Relaxed structures: P-3m1 MgCl2(0001) on P63mc AlN(0001)A

3 cells of MgCl2(0001) on 4 of AlN(0001)A, with [01-10] along [11-20]; the film is strained by −0.9% and −0.9% in the plane and +1.2% along its normal. The learned potential PET-MAD placed the film on the substrate, for up to three pairs of terminations. DFT then relaxed up to 6 Å on each side of the interface, with the rest of the substrate held and the rest of the film rigid, and the same atoms of each slab alone.

The interface (36 Al, 24 Cl, 12 Mg and 36 N atoms), relaxed in r2SCAN+rVV10:
108
Lattice="6.2031 0 0 -3.1016 5.3721 0 0 0 57.6" pbc="T T F"
Al -1.546 2.681 6.644
N 4.655 1.018 7.487
N -0.107 3.517 7.488
N 3.211 3.513 7.49
N 1.551 0.893 7.726
Al 1.553 4.474 7.89
Al 0.09 1.737 8.246
Al 3.015 1.736 8.246
Al -1.551 4.574 8.245
N 1.552 4.478 9.905
N -0.014 1.797 10.109
N 3.109 1.798 10.11
N -1.55 4.465 10.107
Al 4.65 0.883 10.645
Al 0.013 3.588 10.644
Al 3.09 3.588 10.645
Al 1.548 0.896 10.661
N 1.551 0.895 12.539
N 4.652 0.895 12.539
N 0 3.581 12.539
N 3.102 3.581 12.539
Al 0 1.791 13.127
Al 3.102 1.791 13.127
Al -1.551 4.477 13.127
Al 1.551 4.477 13.127
N 0 1.791 15.025
N 3.102 1.791 15.025
N -1.551 4.477 15.025
N 1.551 4.477 15.025
Al 1.551 0.895 15.613
Al 4.652 0.895 15.613
Al 0 3.581 15.613
Al 3.102 3.581 15.613
N 1.551 0.895 17.511
N 4.652 0.895 17.511
N 0 3.581 17.511
N 3.102 3.581 17.511
Al 0 1.791 18.099
Al 3.102 1.791 18.099
Al -1.551 4.477 18.099
Al 1.551 4.477 18.099
N 0 1.791 19.997
N 3.102 1.791 19.997
N -1.551 4.477 19.997
N 1.551 4.477 19.997
Al 1.551 0.895 20.585
Al 4.652 0.895 20.585
Al 0 3.581 20.585
Al 3.102 3.581 20.585
N 1.551 0.895 22.483
N 4.652 0.895 22.483
N 0 3.581 22.483
N 3.102 3.581 22.483
Al -0.004 1.794 23.081
Al 3.106 1.792 23.081
Al -1.552 4.472 23.081
Al 1.551 4.477 23.066
N 1.55 4.477 24.929
N 0.004 1.796 24.982
N 3.104 1.786 24.982
N -1.557 4.478 24.982
Al 1.551 0.895 25.483
Al 4.66 0.851 25.598
Al 0.035 3.611 25.598
Al 3.058 3.598 25.6
N 4.669 0.929 27.449
N -0.038 3.579 27.449
N 3.12 3.552 27.45
N 1.552 0.895 27.469
Al -0.026 1.825 27.689
Al 3.146 1.799 27.691
Al -1.569 4.435 27.692
Cl 3.606 0.946 30.71
Cl 0.531 2.687 30.71
Cl -2.541 4.525 30.709
Mg 1.566 4.509 32.038
Mg 1.566 0.929 32.14
Mg -1.535 2.719 32.1
Cl -0.52 0.914 33.47
Cl 2.598 2.742 33.471
Cl -0.481 4.501 33.47
Cl 3.638 0.93 36.555
Cl 0.536 2.721 36.555
Cl -2.565 4.511 36.555
Mg 1.57 0.93 37.937
Mg -1.531 2.721 37.937
Mg 1.57 4.511 37.937
Cl -0.497 0.93 39.319
Cl 2.604 2.721 39.319
Cl -0.497 4.511 39.319
Cl 3.638 0.93 42.468
Cl 0.536 2.721 42.468
Cl -2.565 4.511 42.468
Mg 1.57 0.93 43.851
Mg -1.531 2.721 43.851
Mg 1.57 4.511 43.851
Cl -0.497 0.93 45.233
Cl 2.604 2.721 45.233
Cl -0.497 4.511 45.233
Cl 3.636 0.928 48.329
Cl 0.534 2.718 48.329
Cl -2.567 4.509 48.329
Mg 1.567 0.929 49.705
Mg -1.534 2.72 49.705
Mg 1.567 4.51 49.705
Cl -0.498 0.929 51.094
Cl 2.603 2.72 51.094
Cl -0.498 4.51 51.094

The strained slab of P-3m1 MgCl2(0001) alone (24 Cl and 12 Mg atoms), relaxed in r2SCAN+rVV10:
36
Lattice="6.2031 0 0 -3.1016 5.3721 0 0 0 33.6" pbc="T T F"
Cl 3.633 0.933 6.607
Cl 0.532 2.723 6.605
Cl -2.569 4.513 6.605
Mg 1.566 0.935 7.992
Mg -1.535 2.725 7.993
Mg 1.565 4.516 7.994
Cl -0.501 0.933 9.37
Cl 2.601 2.725 9.369
Cl -0.502 4.516 9.37
Cl 3.642 0.932 12.456
Cl 0.541 2.723 12.456
Cl -2.561 4.514 12.456
Mg 1.575 0.932 13.838
Mg -1.527 2.723 13.838
Mg 1.575 4.514 13.838
Cl -0.493 0.932 15.221
Cl 2.608 2.723 15.221
Cl -0.493 4.514 15.221
Cl 3.642 0.932 18.37
Cl 0.541 2.723 18.37
Cl -2.561 4.514 18.37
Mg 1.575 0.932 19.752
Mg -1.527 2.723 19.752
Mg 1.575 4.514 19.752
Cl -0.493 0.932 21.134
Cl 2.608 2.723 21.134
Cl -0.493 4.514 21.134
Cl 3.64 0.93 24.23
Cl 0.538 2.721 24.23
Cl -2.563 4.511 24.23
Mg 1.572 0.931 25.606
Mg -1.53 2.722 25.606
Mg 1.572 4.513 25.606
Cl -0.494 0.931 26.995
Cl 2.607 2.722 26.995
Cl -0.494 4.513 26.995

The interface (36 Al, 24 Cl, 12 Mg and 36 N atoms), relaxed in r2SCAN+rVV10:
108
Lattice="6.2031 0 0 -3.1016 5.3721 0 0 0 57.6" pbc="T T F"
N 1.55 0.866 7.111
N -0.026 3.592 7.11
N 3.122 3.594 7.108
Al 0.213 1.912 7.644
Al 2.885 1.915 7.643
Al 1.548 4.227 7.643
Al -1.552 4.475 7.557
N -0.023 1.776 9.498
N 3.123 1.777 9.497
N -1.551 4.476 9.526
N 1.55 4.501 9.497
Al 1.55 0.866 10.072
Al 4.651 0.894 10.098
Al -0.026 3.595 10.072
Al 3.126 3.595 10.072
N 1.551 0.895 11.969
N 4.652 0.895 11.969
N 0 3.581 11.969
N 3.102 3.581 11.969
Al 0 1.791 12.557
Al 3.102 1.791 12.557
Al -1.551 4.477 12.557
Al 1.551 4.477 12.557
N 0 1.791 14.455
N 3.102 1.791 14.455
N -1.551 4.477 14.455
N 1.551 4.477 14.455
Al 1.551 0.895 15.043
Al 4.652 0.895 15.043
Al 0 3.581 15.043
Al 3.102 3.581 15.043
N 1.551 0.895 16.941
N 4.652 0.895 16.941
N 0 3.581 16.941
N 3.102 3.581 16.941
Al 0 1.791 17.529
Al 3.102 1.791 17.529
Al -1.551 4.477 17.529
Al 1.551 4.477 17.529
N 0 1.791 19.427
N 3.102 1.791 19.427
N -1.551 4.477 19.427
N 1.551 4.477 19.427
Al 1.551 0.895 20.015
Al 4.652 0.895 20.015
Al 0 3.581 20.015
Al 3.102 3.581 20.015
N 1.551 0.895 21.913
N 4.652 0.895 21.913
N 0 3.581 21.913
N 3.102 3.581 21.913
Al 0 1.791 22.501
Al 3.102 1.791 22.501
Al -1.551 4.477 22.501
Al 1.551 4.477 22.501
N -0.021 1.776 24.398
N 3.125 1.779 24.398
N -1.55 4.477 24.379
N 1.55 4.503 24.398
Al 1.553 0.915 24.932
Al 0.017 3.57 24.932
Al 3.084 3.573 24.932
Al 4.653 0.895 25.152
N 1.558 0.868 26.794
N -0.027 3.59 26.794
N 3.123 3.6 26.794
Al -1.55 4.477 27.045
N 4.653 0.895 27.19
Al 0.169 1.877 27.613
Al 2.944 1.892 27.613
Al 1.542 4.287 27.614
N 1.553 2.684 28.698
Cl 0.29 0.466 30.157
Cl 4.108 2.688 30.161
Cl 0.276 4.887 30.158
Mg 1.557 2.68 30.712
Mg 4.662 0.889 31.787
Mg -1.542 4.47 31.808
Cl 2.509 1.042 32.866
Cl -0.325 2.676 32.86
Cl 2.502 4.321 32.865
Cl 5.663 0.887 36.047
Cl 2.562 2.677 36.047
Cl -0.54 4.468 36.047
Mg 3.596 0.887 37.429
Mg 0.494 2.677 37.429
Mg 3.596 4.468 37.429
Cl 1.528 0.887 38.811
Cl 4.629 2.677 38.811
Cl 1.528 4.468 38.811
Cl 5.663 0.887 41.961
Cl 2.562 2.677 41.961
Cl -0.54 4.468 41.961
Mg 3.596 0.887 43.343
Mg 0.494 2.677 43.343
Mg 3.596 4.468 43.343
Cl 1.528 0.887 44.725
Cl 4.629 2.677 44.725
Cl 1.528 4.468 44.725
Cl 5.661 0.884 47.821
Cl 2.559 2.675 47.821
Cl -0.542 4.466 47.821
Mg 3.593 0.885 49.197
Mg 0.491 2.676 49.197
Mg 3.593 4.467 49.197
Cl 1.527 0.886 50.586
Cl 4.629 2.676 50.586
Cl 1.527 4.467 50.586
